Relaxed structures from a DFT study of the aqueous cleavage of the Si-N bond of Si(OH)2-NH in the ring Si(OH)2NH(SiH2NH)3 (a cluster model of silicon nitride) by F⁻; 3 further explicit waters

They can include metastable forms and fragments. Learned potentials proposed many of the starting structures.

The reactants' complex (1 F, 18 H, 4 N, 5 O and 4 Si atoms, charge -1, singlet), relaxed in B3LYP-D4 in a continuum of water:
32
pbc="F F F"
O -1.337 0.375 0.934
Si 0.209 0.875 0.685
O 0.303 2.48 0.384
N 1.126 0.596 2.109
Si 2.121 -0.752 2.517
N 1.338 -2.274 2.278
Si 1.733 -3.498 1.127
N 1.701 -2.84 -0.47
Si 0.589 -1.687 -1.118
N 0.848 -0.033 -0.648
F -1.041 3.555 -1.499
O -0.838 1.307 -2.828
O -3.49 3.285 -0.736
O -3.018 0.593 -1.188
H -1.972 0.429 0.172
H -0.24 2.899 -0.352
H 1.03 1.301 2.842
H 2.513 -0.547 3.934
H 3.342 -0.835 1.676
H 0.537 -2.476 2.879
H 3.09 -4.075 1.305
H 0.729 -4.573 1.341
H 2.454 -3.135 -1.093
H 0.718 -1.773 -2.593
H -0.781 -2.027 -0.681
H 1.739 0.342 -0.986
H -0.202 0.845 -2.246
H -0.91 2.209 -2.414
H -2.555 3.462 -1.049
H -4.064 3.739 -1.371
H -3.343 1.512 -1.029
H -2.329 0.721 -1.88

The products' complex (1 F, 18 H, 4 N, 5 O and 4 Si atoms, charge -1, singlet), relaxed in B3LYP-D4 in a continuum of water:
32
pbc="F F F"
O 1.634 -1.855 -0.567
Si 0.799 -1.05 -1.727
O 0.875 0.53 -1.645
N -0.802 -1.692 -1.745
Si -1.617 -2.66 -0.574
N -1.761 -1.809 0.926
Si -1.835 -0.097 1.145
N -0.314 0.736 1.056
Si 0.967 0.652 2.206
N 1.944 -0.779 1.982
F 1.495 -1.566 -3.118
O -1.032 2.19 -2.335
O 3.058 1.828 -0.916
O -1.034 3.478 0.148
H 1.769 -1.416 0.321
H -0.319 1.515 -2.1
H -1.391 -1.381 -2.519
H -2.938 -2.975 -1.179
H -0.922 -3.937 -0.274
H -1.677 -2.37 1.776
H -2.698 0.47 0.084
H -2.394 0.159 2.493
H 0.051 0.787 0.086
H 1.893 1.794 2.025
H 0.338 0.688 3.549
H 2.945 -0.665 2.154
H -1.852 1.677 -2.388
H -0.807 2.684 0.673
H 1.633 -1.621 2.472
H 2.843 2.24 -0.066
H 2.227 1.329 -1.178
H -1.079 3.115 -0.768

An intermediate (1 F, 18 H, 4 N, 5 O and 4 Si atoms, charge -1, singlet), relaxed in B3LYP-D4 in a continuum of water:
32
pbc="F F F"
O -0.161 -2.893 0.879
Si -0.393 -1.277 0.45
O -2.067 -1.558 -0.02
N 0.043 -0.749 -1.164
Si 1.687 -0.553 -1.677
N 2.47 0.863 -1.059
Si 2.771 1.404 0.555
N 1.382 1.835 1.506
Si 0.399 0.827 2.534
N -0.761 -0.14 1.714
F 1.364 -0.957 0.868
O -0.663 2.081 -0.836
O -2.871 -2.349 -2.491
O -3.268 0.931 -0.498
H 0.724 -3.065 1.228
H -2.579 -2.071 -1.586
H -0.635 -0.934 -1.901
H 2.512 -1.756 -1.41
H 1.637 -0.365 -3.154
H 2.551 1.609 -1.752
H 3.599 0.411 1.277
H 3.55 2.662 0.408
H 1.321 2.832 1.72
H 1.271 0.006 3.412
H -0.36 1.769 3.402
H -1.735 0.14 1.81
H -0.111 2.23 -0.044
H -0.438 1.147 -1.057
H -2.588 -2.028 0.646
H -3.277 -1.554 -2.868
H -2.457 1.476 -0.559
H -2.915 0.028 -0.33

An intermediate (1 F, 18 H, 4 N, 5 O and 4 Si atoms, charge -1, singlet), relaxed in B3LYP-D4 in a continuum of water:
32
pbc="F F F"
O 1.737 -2.462 0.694
Si 1.379 -0.847 1.135
O 2.774 -0.757 2.063
N 1.555 -0.213 -0.6
Si 1.785 1.55 -0.862
N 0.322 2.433 -0.75
Si -0.88 2.644 0.489
N -1.771 1.243 0.937
Si -1.39 0.081 2.156
N -0.226 -1.116 1.717
F 1.094 0.913 1.534
O -0.365 -3.415 -0.927
O -2.949 -0.038 -1.585
O -0.544 -1.017 -1.928
H 1.045 -2.882 0.139
H 2.9 0.111 2.469
H 2.306 -0.744 -1.057
H 2.893 2.009 -0.002
H 2.222 1.661 -2.277
H 0.034 2.822 -1.649
H -0.303 3.234 1.716
H -1.82 3.621 -0.123
H -2.337 0.86 0.167
H -0.996 0.835 3.37
H -2.632 -0.681 2.462
H -0.554 -2.08 1.698
H -0.097 -4.023 -1.631
H -0.463 -2.507 -1.379
H -2.015 -0.398 -1.75
H -3.033 0.722 -2.178
H 0.643 -0.535 -1.178
H -0.314 -1.024 -2.868

An intermediate (1 F, 18 H, 4 N, 5 O and 4 Si atoms, charge -1, singlet), relaxed in B3LYP-D4 in a continuum of water:
32
pbc="F F F"
O 0.731 -1.482 -0.813
Si -0.702 -1.594 -0.01
O -1.12 -3.095 0.625
N -1.671 -0.207 0.396
Si -2.065 0.631 1.842
N -0.825 1.77 2.238
Si 0.368 2.44 1.185
N 1.488 1.206 0.741
Si 1.781 -0.214 1.633
N 0.404 -1.393 1.672
F -1.645 -1.876 -1.441
O 2.444 1.363 -2.08
O 0.976 -0.466 -3.169
O -1.575 0.031 -3.512
H -0.176 -1.275 2.511
H -1.729 -3.589 0.056
H -2.326 0.011 -0.355
H -2.2 -0.286 3.008
H -3.381 1.284 1.614
H -0.865 2.174 3.176
H -0.189 2.994 -0.075
H 0.996 3.551 1.947
H 1.808 1.211 -0.241
H 1.997 0.121 3.06
H 2.934 -0.961 1.098
H 0.805 -2.331 1.792
H 2.143 2.212 -2.435
H 1.409 -1.028 -3.828
H 1.886 0.657 -2.562
H 0.774 -1.152 -1.779
H -1.901 -0.579 -2.828
H -0.578 -0.13 -3.463

A reactant or product on its own (12 H, 4 N, 2 O and 4 Si atoms, singlet), relaxed in B3LYP-D4 in a continuum of water:
22
pbc="F F F"
O -1.517 -2.565 1.711
Si -0.863 -1.214 1.038
O -0.371 -0.278 2.311
N 0.522 -1.496 0.069
Si 2.095 -0.783 0.196
N 1.982 0.932 0.028
Si 1.036 1.786 -1.146
N -0.671 1.813 -0.865
Si -1.829 0.583 -1.235
N -2.094 -0.518 0.079
H -0.992 -3.049 2.367
H -0.11 0.636 2.122
H 0.406 -2.16 -0.698
H 2.757 -1.037 1.498
H 2.887 -1.416 -0.888
H 2.476 1.496 0.721
H 1.216 1.107 -2.451
H 1.536 3.179 -1.173
H -0.978 2.491 -0.162
H -3.153 1.175 -1.542
H -1.289 -0.119 -2.422
H -3.048 -0.562 0.442

A reactant or product on its own (1 F, 13 H, 4 N, 2 O and 4 Si atoms, singlet), relaxed in B3LYP-D4 in a continuum of water:
24
pbc="F F F"
N 1.544 1.846 -0.699
Si 0.504 1.271 -1.988
N -0.423 -0.083 -1.473
Si -0.118 -1.768 -1.683
N 0.066 -2.516 -0.136
Si 0.517 -1.771 1.355
N -0.712 -0.769 2.068
Si -0.976 0.903 1.967
O -2.143 1.183 0.844
O 0.363 1.768 1.723
F -1.566 1.42 3.383
H 2.36 1.257 -0.507
H 0.79 1.814 0.802
H 1.283 0.855 -3.178
H -0.378 2.417 -2.309
H -1.246 0.157 -0.911
H 1.107 -1.839 -2.521
H -1.211 -2.483 -2.391
H -0.195 -3.502 -0.078
H 1.686 -0.888 1.15
H 0.827 -2.874 2.293
H -1.517 -1.296 2.417
H -2.441 2.092 0.687
H 1.879 2.806 -0.816
